Relaxed structures from a DFT study of the aqueous cleavage of the Si-Si bond of Si(OH)3-SiH3 (a cluster model of silicon) by F⁻ with NH4⁺; 3 further explicit waters, its parts already together

They can include metastable forms and fragments. Learned potentials proposed many of the starting structures.

The reactants' complex (1 F, 16 H, 1 N, 6 O and 2 Si atoms, singlet), relaxed in B3LYP-D4 in a continuum of water:
26
pbc="F F F"
O -0.612 -1.653 -0.744
Si -0.853 -0.164 -1.388
O 0.405 0.28 -2.358
O -1.026 0.961 -0.178
Si -2.826 -0.209 -2.64
F 1.595 -1.897 0.532
N 0.89 -0.294 2.521
O 1.361 1.934 0.702
O 2.64 0.038 -0.798
O -1.958 0.024 2.264
H 0.241 -1.81 -0.231
H 1.305 0.224 -1.951
H -0.2 1.412 0.141
H -2.763 -1.261 -3.689
H -3.989 -0.495 -1.759
H -3.054 1.103 -3.303
H 1.195 -1.003 1.797
H 1.306 -0.499 3.434
H 1.187 0.64 2.195
H -0.149 -0.292 2.589
H 1.609 2.862 0.58
H 1.983 1.405 0.146
H 3.562 -0.093 -1.065
H 2.364 -0.774 -0.279
H -1.758 0.359 1.359
H -2.454 -0.797 2.122

The products' complex (1 F, 16 H, 1 N, 6 O and 2 Si atoms, singlet), relaxed in B3LYP-D4 in a continuum of water:
26
pbc="F F F"
O 0.166 0.898 -0.829
Si -0.065 1.847 0.414
O 0.573 1.324 1.836
O -1.614 2.264 0.735
Si -0.984 -2.07 0.736
F 0.67 3.29 0.15
N 2.279 -0.644 -0.994
O -1.712 0.171 -2.493
O -3.566 1.08 -0.727
O 2.942 -0.12 1.774
H -0.965 0.432 -1.866
H 1.427 0.835 1.814
H 0.417 -1.856 1.167
H -1.826 -0.922 1.14
H -1.502 -3.304 1.382
H -1.033 -2.244 -0.736
H 2.701 -0.606 -0.048
H 1.39 -0.015 -0.976
H 2.036 -1.612 -1.223
H 2.953 -0.299 -1.684
H -2.983 0.669 -1.42
H -1.684 -0.797 -2.528
H -2.34 1.819 0.225
H -3.954 0.332 -0.249
H 2.935 -0.862 2.4
H 3.739 0.388 1.997

An intermediate (1 F, 16 H, 1 N, 6 O and 2 Si atoms, singlet), relaxed in B3LYP-D4 in a continuum of water:
26
pbc="F F F"
O 0.959 -1.139 0.756
Si -0.775 -1.342 0.521
O -0.534 -1.133 -1.145
O -1.133 0.029 1.454
Si -0.9 -3.491 1.486
F -2.525 -1.538 0.195
N 0.819 1.085 -2.218
O 0.217 2.415 1.115
O 2.43 1.002 0.101
O -0.729 3.289 -1.292
H 1.238 -1.323 1.664
H -1.363 -1.216 -1.64
H -2.085 0.194 1.527
H 0.335 -3.934 2.198
H -1.16 -4.517 0.432
H -2.019 -3.612 2.466
H 1.094 1.024 -3.202
H 1.652 1.163 -1.605
H 0.212 1.917 -2.053
H 0.304 0.224 -1.922
H -0.284 1.579 1.277
H 1.101 2.093 0.836
H 1.945 0.166 0.357
H 3.347 0.886 0.388
H -1.688 3.152 -1.321
H -0.458 3.028 -0.373

An intermediate (1 F, 16 H, 1 N, 6 O and 2 Si atoms, singlet), relaxed in B3LYP-D4 in a continuum of water:
26
pbc="F F F"
O -0.008 1.136 -1.217
Si -0.045 1.81 0.267
O 1.461 1.904 0.85
O -1.137 1.106 1.245
Si -0.184 -1.919 1.809
F -0.534 3.34 0.139
N 1.821 -1.013 -1.537
O -2.321 0.417 -2.272
O -3.658 0.707 0.096
O 2.905 -0.384 1.028
H -0.876 0.874 -1.652
H 2.016 1.088 0.945
H -0.909 0.123 1.494
H -0.821 -3.015 2.651
H 1.227 -2.036 2.405
H 0.09 -2.748 0.558
H 2.388 -0.895 -0.671
H 1.126 -0.235 -1.567
H 1.327 -1.912 -1.501
H 2.424 -0.986 -2.365
H -4.2 1.506 0.183
H -2.635 1.046 -2.94
H -2.835 0.901 0.599
H -2.926 0.534 -1.495
H 2.468 -1 1.649
H 3.837 -0.349 1.298
